Relaxed structures: R-3m Bi4Se3(0001) on C2/m Ni3Sn4(20-1)

7 cells of Bi4Se3(0001) on 4 of Ni3Sn4(20-1), with [10-10] along [1-12]; the film is strained by +5.0% and −4.4% in the plane and +0.2% along its normal. The learned potential PET-MAD placed the film on the substrate, for up to three pairs of terminations. DFT then relaxed up to 6 Å on each side of the interface, with the rest of the substrate held and the rest of the film rigid, and the same atoms of each slab alone.

The interface (28 Bi, 36 Ni, 21 Se and 48 Sn atoms), relaxed in r2SCAN+rVV10:
133
Lattice="-2.0203 6.8793 0 -14.1422 -6.8793 0 0 0 38.4" pbc="T T F"
Sn -12.126 -4.516 6.694
Sn -10.106 2.363 6.694
Sn -6.065 2.363 6.694
Sn -2.025 2.363 6.694
Sn -14.144 -2.137 6.91
Sn -10.103 -2.137 6.91
Sn -6.063 -2.137 6.91
Sn -4.042 4.742 6.91
Sn -12.125 -0.068 8.267
Sn -8.084 -0.068 8.267
Sn -4.043 -0.068 8.267
Sn -2.023 6.811 8.267
Ni -12.121 -2.721 8.674
Ni -8.08 -2.721 8.674
Ni -6.06 4.158 8.674
Ni -2.019 4.158 8.674
Ni -12.121 -5.489 9.031
Ni -10.101 1.39 9.031
Ni -6.061 1.39 9.031
Ni -2.02 1.39 9.031
Ni -14.141 -1.28 9.525
Ni -10.101 -1.28 9.525
Ni -6.06 -1.28 9.525
Ni -4.04 5.6 9.525
Sn -14.141 -3.991 9.659
Sn -10.101 -3.991 9.659
Sn -8.08 2.888 9.659
Sn -4.04 2.888 9.659
Sn -12.121 -1.808 11.12
Sn -8.081 -1.808 11.12
Sn -4.04 -1.808 11.12
Sn -2.02 5.071 11.12
Sn -14.143 0.519 11.389
Sn -10.102 0.519 11.389
Sn -6.062 0.519 11.389
Sn -2.021 0.519 11.389
Sn -14.142 -4.183 12.695
Sn -10.101 -4.183 12.695
Sn -8.081 2.696 12.695
Sn -4.041 2.696 12.695
Ni -12.122 -0.025 13.028
Ni -8.081 -0.025 13.028
Ni -4.041 -0.025 13.028
Ni -2.02 6.855 13.028
Ni -12.122 -2.729 13.444
Ni -8.081 -2.73 13.444
Ni -6.061 4.15 13.444
Ni -2.02 4.15 13.444
Ni -12.123 -5.445 13.848
Ni -10.115 1.434 13.831
Ni -6.068 1.441 13.821
Ni -2.021 1.439 13.839
Sn -14.136 -1.276 14.314
Sn -10.101 -1.271 14.307
Sn -6.063 -1.274 14.272
Sn -4.038 5.608 14.286
Sn -14.136 -6.015 15.53
Sn -12.117 0.857 15.549
Sn -8.078 0.893 15.494
Sn -4.049 0.875 15.501
Sn -12.128 -3.646 15.748
Sn -8.106 -3.645 15.734
Sn -6.06 3.239 15.734
Sn -2.031 3.228 15.756
Ni -10.087 -4.216 17.349
Sn -6.102 -1.466 17.327
Ni -4.07 2.64 17.339
Ni -8.067 2.699 17.296
Sn -4.04 5.364 17.314
Ni -14.169 -4.239 17.352
Sn -14.159 -1.534 17.413
Sn -10.155 -1.481 17.413
Ni -8.111 0.028 17.872
Ni -4.085 0.01 17.913
Ni -16.141 -0.025 17.983
Ni -12.124 0.049 18.012
Ni -8.104 -2.711 18.115
Ni -6.08 4.174 18.119
Ni -12.154 -2.782 18.158
Ni -2.071 4.073 18.19
Sn -2.033 1.456 18.421
Sn -12.121 -5.325 18.466
Sn -10.019 1.631 18.508
Sn -6.09 1.584 18.523
Bi -4.101 -1.285 20.418
Bi -8.303 -2.066 20.627
Bi -12.6 -2.949 20.743
Bi -15.931 -0.294 20.686
Bi -11.696 0.553 20.814
Bi -2.878 3.155 20.794
Bi -7.084 1.771 21.289
Bi -2.307 0.483 22.163
Bi -12.109 -5.419 22.41
Bi -9.822 2.381 22.437
Bi -6.309 -0.805 22.513
Bi -14.978 -2.47 22.619
Bi -10.609 -1.615 22.588
Bi -5.233 3.633 22.72
Se -14.198 -4.922 24.961
Se -9.85 -3.961 24.968
Se -12.988 -0.988 24.98
Se -8.665 -0.022 24.974
Se -4.367 0.982 24.954
Se -7.543 3.895 24.998
Se -3.167 4.921 24.984
Bi -12.318 -3.33 26.502
Bi -7.989 -2.347 26.502
Bi -3.66 -1.364 26.502
Bi -15.493 -0.382 26.502
Bi -11.164 0.601 26.502
Bi -6.835 1.584 26.502
Bi -2.505 2.567 26.502
Se -14.735 -2.728 28.319
Se -10.405 -1.746 28.319
Se -6.076 -0.763 28.319
Se -1.747 0.22 28.319
Se -13.58 1.203 28.319
Se -9.251 2.185 28.319
Se -4.922 3.168 28.319
Bi -13.967 -5.073 30.223
Bi -9.638 -4.09 30.223
Bi -12.813 -1.142 30.223
Bi -8.484 -0.159 30.223
Bi -4.154 0.824 30.223
Bi -7.329 3.772 30.223
Bi -3 4.755 30.223
Se -12.106 -3.47 31.674
Se -7.777 -2.487 31.674
Se -3.447 -1.505 31.674
Se -15.281 -0.522 31.674
Se -10.951 0.461 31.674
Se -6.622 1.444 31.674
Se -2.293 2.426 31.674

The strained slab of R-3m Bi4Se3(0001) alone (28 Bi and 21 Se atoms), relaxed in r2SCAN+rVV10:
49
Lattice="-2.0203 6.8793 0 -14.1422 -6.8793 0 0 0 24" pbc="T T F"
Bi -12.527 -3.162 6.551
Bi -8.197 -2.179 6.551
Bi -3.868 -1.197 6.552
Bi -15.701 -0.213 6.551
Bi -11.373 0.769 6.551
Bi -7.043 1.751 6.552
Bi -2.714 2.734 6.552
Bi -11.793 -5.495 8.263
Bi -14.968 -2.548 8.262
Bi -10.638 -1.566 8.262
Bi -6.309 -0.582 8.263
Bi -1.98 0.401 8.263
Bi -9.484 2.366 8.262
Bi -5.155 3.349 8.263
Se -14.148 -4.932 10.811
Se -9.819 -3.949 10.811
Se -12.993 -1.001 10.811
Se -8.664 -0.018 10.811
Se -4.335 0.965 10.811
Se -7.51 3.913 10.811
Se -3.181 4.896 10.811
Bi -12.286 -3.334 12.322
Bi -7.957 -2.351 12.322
Bi -3.627 -1.369 12.322
Bi -15.46 -0.386 12.322
Bi -11.131 0.597 12.322
Bi -6.802 1.58 12.322
Bi -2.473 2.563 12.322
Se -14.702 -2.732 14.138
Se -10.373 -1.75 14.138
Se -6.044 -0.767 14.138
Se -1.714 0.216 14.138
Se -13.548 1.199 14.138
Se -9.218 2.181 14.138
Se -4.889 3.164 14.138
Bi -13.935 -5.077 16.042
Bi -9.606 -4.094 16.042
Bi -12.78 -1.146 16.042
Bi -8.451 -0.163 16.042
Bi -4.122 0.82 16.042
Bi -7.297 3.768 16.042
Bi -2.967 4.751 16.042
Se -12.073 -3.474 17.494
Se -7.744 -2.491 17.494
Se -3.415 -1.509 17.494
Se -15.248 -0.526 17.494
Se -10.919 0.457 17.494
Se -6.59 1.44 17.494
Se -2.26 2.422 17.494

The interface (28 Bi, 36 Ni, 21 Se and 48 Sn atoms), relaxed in r2SCAN+rVV10:
133
Lattice="-2.0203 6.8793 0 -14.1422 -6.8793 0 0 0 38.4" pbc="T T F"
Sn -12.126 -4.516 6.715
Sn -10.106 2.363 6.715
Sn -6.065 2.363 6.715
Sn -2.025 2.363 6.715
Sn -14.144 -2.137 6.931
Sn -10.103 -2.137 6.931
Sn -6.063 -2.137 6.931
Sn -4.042 4.742 6.931
Sn -12.125 -0.068 8.288
Sn -8.084 -0.068 8.288
Sn -4.043 -0.068 8.288
Sn -2.023 6.811 8.288
Ni -12.121 -2.721 8.696
Ni -8.08 -2.721 8.696
Ni -6.06 4.158 8.696
Ni -2.019 4.158 8.696
Ni -12.121 -5.489 9.052
Ni -10.101 1.39 9.052
Ni -6.061 1.39 9.052
Ni -2.02 1.39 9.052
Ni -14.141 -1.28 9.547
Ni -10.101 -1.28 9.547
Ni -6.06 -1.28 9.547
Ni -4.04 5.6 9.547
Sn -14.141 -3.991 9.681
Sn -10.101 -3.991 9.681
Sn -8.08 2.888 9.681
Sn -4.04 2.888 9.681
Sn -12.121 -1.808 11.141
Sn -8.081 -1.808 11.141
Sn -4.04 -1.808 11.141
Sn -2.02 5.071 11.141
Sn -14.143 0.519 11.411
Sn -10.102 0.519 11.411
Sn -6.062 0.519 11.411
Sn -2.021 0.519 11.411
Sn -14.142 -4.183 12.716
Sn -10.101 -4.183 12.716
Sn -8.081 2.696 12.716
Sn -4.041 2.696 12.716
Ni -12.122 -0.025 13.049
Ni -8.081 -0.025 13.049
Ni -4.041 -0.025 13.049
Ni -2.02 6.855 13.049
Ni -12.122 -2.729 13.466
Ni -8.081 -2.73 13.466
Ni -6.061 4.15 13.466
Ni -2.02 4.15 13.466
Ni -2.009 1.444 13.842
Ni -12.129 -5.444 13.865
Ni -10.105 1.426 13.89
Ni -6.079 1.442 13.854
Sn -14.143 -1.266 14.245
Sn -10.099 -1.27 14.312
Sn -6.056 -1.275 14.347
Sn -4.043 5.611 14.274
Sn -4.047 0.923 15.471
Sn -14.137 -5.999 15.552
Sn -8.063 0.841 15.589
Sn -12.139 0.864 15.563
Sn -1.99 3.252 15.745
Sn -8.055 -3.653 15.789
Sn -12.122 -3.638 15.771
Sn -6.096 3.258 15.782
Ni -14.151 -4.185 17.348
Sn -14.165 -1.471 17.26
Sn -10.029 -1.526 17.346
Ni -4.011 2.686 17.276
Sn -4.081 5.4 17.264
Ni -10.13 -4.232 17.36
Ni -8.042 2.626 17.379
Sn -6.083 -1.508 17.457
Ni -4.034 0.026 17.796
Ni -12.183 0.014 18.034
Ni -0.023 0.044 17.986
Ni -8.047 0.022 18.116
Ni -2.045 4.175 18.141
Ni -8.086 -2.838 18.235
Ni -12.125 -2.64 18.16
Ni -6.05 4.168 18.201
Sn -10.117 1.482 18.44
Sn -2.043 1.597 18.524
Sn -12.171 -5.213 18.61
Sn -5.938 1.594 18.568
Se -2.155 5.611 19.943
Se -12.058 -1.293 20.09
Se -7.769 -0.088 20.546
Se -6.12 4.371 20.548
Se -8.326 -3.632 20.6
Se -2.753 1.318 21.096
Se -12.712 -4.948 21.215
Bi -5.576 1.739 21.55
Bi -14.271 -0.936 21.849
Bi -6.502 -2.112 22.231
Bi -10.798 -3.239 22.269
Bi -9.801 0.718 22.308
Bi -4.158 5.679 22.343
Bi -0.969 2.939 22.582
Se -7.998 2.291 23.848
Se -8.93 -1.517 24.036
Se -4.49 -0.66 24.059
Se -0.217 0.24 24.13
Se -12.098 1.456 24.095
Se -3.467 3.342 24.126
Se -13.004 -2.578 24.179
Bi -12.494 -4.909 25.934
Bi -8.165 -3.926 25.934
Bi -11.339 -0.978 25.934
Bi -7.01 0.005 25.934
Bi -2.681 0.987 25.934
Bi -5.856 3.936 25.934
Bi -1.526 4.918 25.934
Se -10.59 -3.329 27.422
Se -6.261 -2.346 27.422
Se -13.765 -0.381 27.422
Se -9.436 0.602 27.422
Se -5.106 1.585 27.422
Se -0.777 2.567 27.422
Se -3.952 5.516 27.422
Bi -14.105 -6.684 29.993
Bi -12.951 -2.753 29.993
Bi -8.621 -1.77 29.993
Bi -4.292 -0.787 29.993
Bi -11.796 1.178 29.993
Bi -7.467 2.161 29.993
Bi -3.138 3.143 29.993
Bi -12.201 -5.1 31.737
Bi -15.376 -2.151 31.737
Bi -11.047 -1.169 31.737
Bi -6.718 -0.186 31.737
Bi -2.389 0.797 31.737
Bi -9.893 2.762 31.737
Bi -5.563 3.745 31.737

The strained slab of R-3m Bi4Se3(0001) alone (28 Bi and 21 Se atoms), relaxed in r2SCAN+rVV10:
49
Lattice="-2.0203 6.8793 0 -14.1422 -6.8793 0 0 0 24" pbc="T T F"
Se -12.62 -4.754 6.499
Se -8.291 -3.771 6.498
Se -11.466 -0.823 6.498
Se -7.136 0.159 6.499
Se -2.807 1.143 6.498
Se -5.983 4.091 6.499
Se -1.653 5.074 6.498
Bi -10.816 -3.135 7.964
Bi -6.487 -2.153 7.965
Bi -13.991 -0.187 7.965
Bi -9.661 0.796 7.964
Bi -5.332 1.779 7.965
Bi -1.003 2.762 7.964
Bi -4.178 5.71 7.965
Se -13.159 -2.555 9.852
Se -8.83 -1.572 9.852
Se -4.501 -0.59 9.852
Se -0.171 0.393 9.852
Se -12.004 1.376 9.852
Se -7.676 2.358 9.852
Se -3.347 3.342 9.852
Bi -12.468 -4.881 11.68
Bi -8.139 -3.898 11.68
Bi -11.313 -0.95 11.68
Bi -6.984 0.033 11.68
Bi -2.655 1.016 11.68
Bi -5.83 3.964 11.68
Bi -1.501 4.947 11.68
Se -14.894 -4.283 13.168
Se -10.564 -3.301 13.168
Se -6.235 -2.318 13.168
Se -13.739 -0.352 13.168
Se -9.41 0.63 13.168
Se -5.081 1.613 13.168
Se -3.926 5.544 13.168
Bi -14.079 -6.655 15.738
Bi -12.925 -2.724 15.738
Bi -8.596 -1.742 15.738
Bi -4.266 -0.759 15.738
Bi -11.77 1.207 15.738
Bi -7.441 2.189 15.738
Bi -3.112 3.172 15.738
Bi -12.176 -5.071 17.483
Bi -15.351 -2.123 17.483
Bi -11.021 -1.14 17.483
Bi -6.692 -0.158 17.483
Bi -2.363 0.825 17.483
Bi -9.867 2.791 17.483
Bi -5.538 3.774 17.483

The interface (28 Bi, 36 Ni, 21 Se and 48 Sn atoms), relaxed in r2SCAN+rVV10:
133
Lattice="-2.0203 6.8793 0 -14.1422 -6.8793 0 0 0 40.32" pbc="T T F"
Sn -14.141 -2.435 7.168
Sn -10.1 -2.435 7.168
Sn -6.059 -2.435 7.168
Sn -4.039 4.444 7.168
Sn -12.122 -0.12 8.385
Sn -8.081 -0.12 8.385
Sn -4.041 -0.12 8.385
Sn -2.02 6.759 8.385
Ni -12.121 -2.75 8.816
Ni -8.08 -2.75 8.816
Ni -6.06 4.13 8.816
Ni -2.019 4.13 8.816
Ni -12.121 -5.494 9.095
Ni -10.101 1.385 9.095
Ni -6.06 1.385 9.095
Ni -2.019 1.385 9.095
Ni -14.141 -1.272 9.636
Ni -10.101 -1.272 9.636
Ni -6.06 -1.272 9.636
Ni -4.04 5.607 9.636
Sn -14.141 -4.05 9.772
Sn -10.101 -4.05 9.772
Sn -8.08 2.829 9.772
Sn -4.04 2.829 9.772
Sn -12.121 -1.821 11.22
Sn -8.081 -1.821 11.22
Sn -4.04 -1.821 11.22
Sn -2.02 5.059 11.22
Sn -14.142 0.51 11.469
Sn -10.102 0.51 11.469
Sn -6.061 0.51 11.469
Sn -2.021 0.51 11.469
Sn -14.142 -4.183 12.787
Sn -10.101 -4.183 12.787
Sn -8.081 2.696 12.787
Sn -4.041 2.696 12.787
Ni -12.122 -0.025 13.12
Ni -8.081 -0.025 13.12
Ni -4.041 -0.025 13.12
Ni -2.02 6.855 13.12
Ni -12.122 -2.729 13.536
Ni -8.081 -2.73 13.536
Ni -6.061 4.15 13.536
Ni -2.02 4.15 13.536
Ni -12.122 -5.434 13.953
Ni -10.101 1.445 13.953
Ni -6.061 1.445 13.953
Ni -2.02 1.445 13.953
Sn -14.142 -1.276 14.285
Sn -10.101 -1.276 14.285
Sn -6.061 -1.276 14.285
Sn -4.041 5.603 14.285
Sn -14.145 -5.957 15.618
Sn -12.117 0.895 15.604
Sn -8.077 0.906 15.615
Sn -4.044 0.93 15.622
Sn -12.119 -3.66 15.874
Sn -8.086 -3.656 15.875
Sn -6.074 3.23 15.884
Sn -2.025 3.229 15.883
Sn -14.147 -1.364 17.212
Sn -4.048 5.524 17.223
Sn -10.103 -1.375 17.279
Sn -6.064 -1.365 17.273
Ni -10.102 -4.254 17.488
Ni -14.146 -4.209 17.531
Ni -8.086 2.652 17.508
Ni -4.049 2.692 17.541
Ni -12.138 0.027 17.991
Ni -8.07 0.044 18.001
Ni -0.014 0.033 17.994
Ni -4.036 0.052 17.993
Ni -12.116 -2.705 18.224
Ni -8.086 -2.698 18.229
Ni -6.066 4.225 18.239
Ni -2.022 4.216 18.242
Sn -12.139 -5.351 18.788
Sn -10.106 1.505 18.763
Sn -6.052 1.567 18.78
Sn -2.028 1.572 18.781
Sn -10.08 -2.943 19.835
Sn -14.11 -2.671 19.835
Sn -6.075 -2.89 19.864
Sn -4.033 4.248 19.887
Bi -2.705 0.136 21.834
Bi -12.538 -5.737 22.056
Bi -7.108 -0.77 22.101
Bi -10.246 2.045 22.122
Bi -5.942 2.858 22.186
Bi -11.451 -1.784 22.435
Bi -1.664 3.909 22.474
Bi -4.579 -1.466 23.671
Bi -2.407 6.485 23.758
Bi -8.856 -2.454 23.899
Bi -12.223 0.664 23.948
Bi -13.262 -3.557 24.049
Bi -7.901 1.448 24.009
Bi -3.574 2.146 23.989
Se -6.573 -3.026 26.446
Se -14.111 -1.066 26.428
Se -9.794 -0.082 26.44
Se -4.279 4.823 26.428
Se -10.914 -4.011 26.47
Se -5.481 0.892 26.459
Se -1.132 1.871 26.472
Bi -12.783 -5.614 27.97
Bi -11.629 -1.683 27.97
Bi -7.3 -0.7 27.97
Bi -2.97 0.283 27.97
Bi -10.474 2.248 27.97
Bi -6.145 3.231 27.97
Bi -1.816 4.213 27.97
Se -13.542 -3.267 29.786
Se -9.213 -2.285 29.786
Se -4.883 -1.302 29.786
Se -12.387 0.664 29.786
Se -8.058 1.646 29.786
Se -3.729 2.629 29.786
Se -2.574 6.56 29.786
Bi -11.134 -3.871 31.69
Bi -6.805 -2.889 31.69
Bi -14.309 -0.923 31.69
Bi -9.98 0.06 31.69
Bi -5.651 1.042 31.69
Bi -1.321 2.025 31.69
Bi -4.496 4.973 31.69
Se -12.996 -5.474 33.141
Se -11.841 -1.543 33.141
Se -7.512 -0.56 33.141
Se -3.183 0.423 33.141
Se -10.687 2.388 33.141
Se -6.358 3.371 33.141
Se -2.028 4.354 33.141
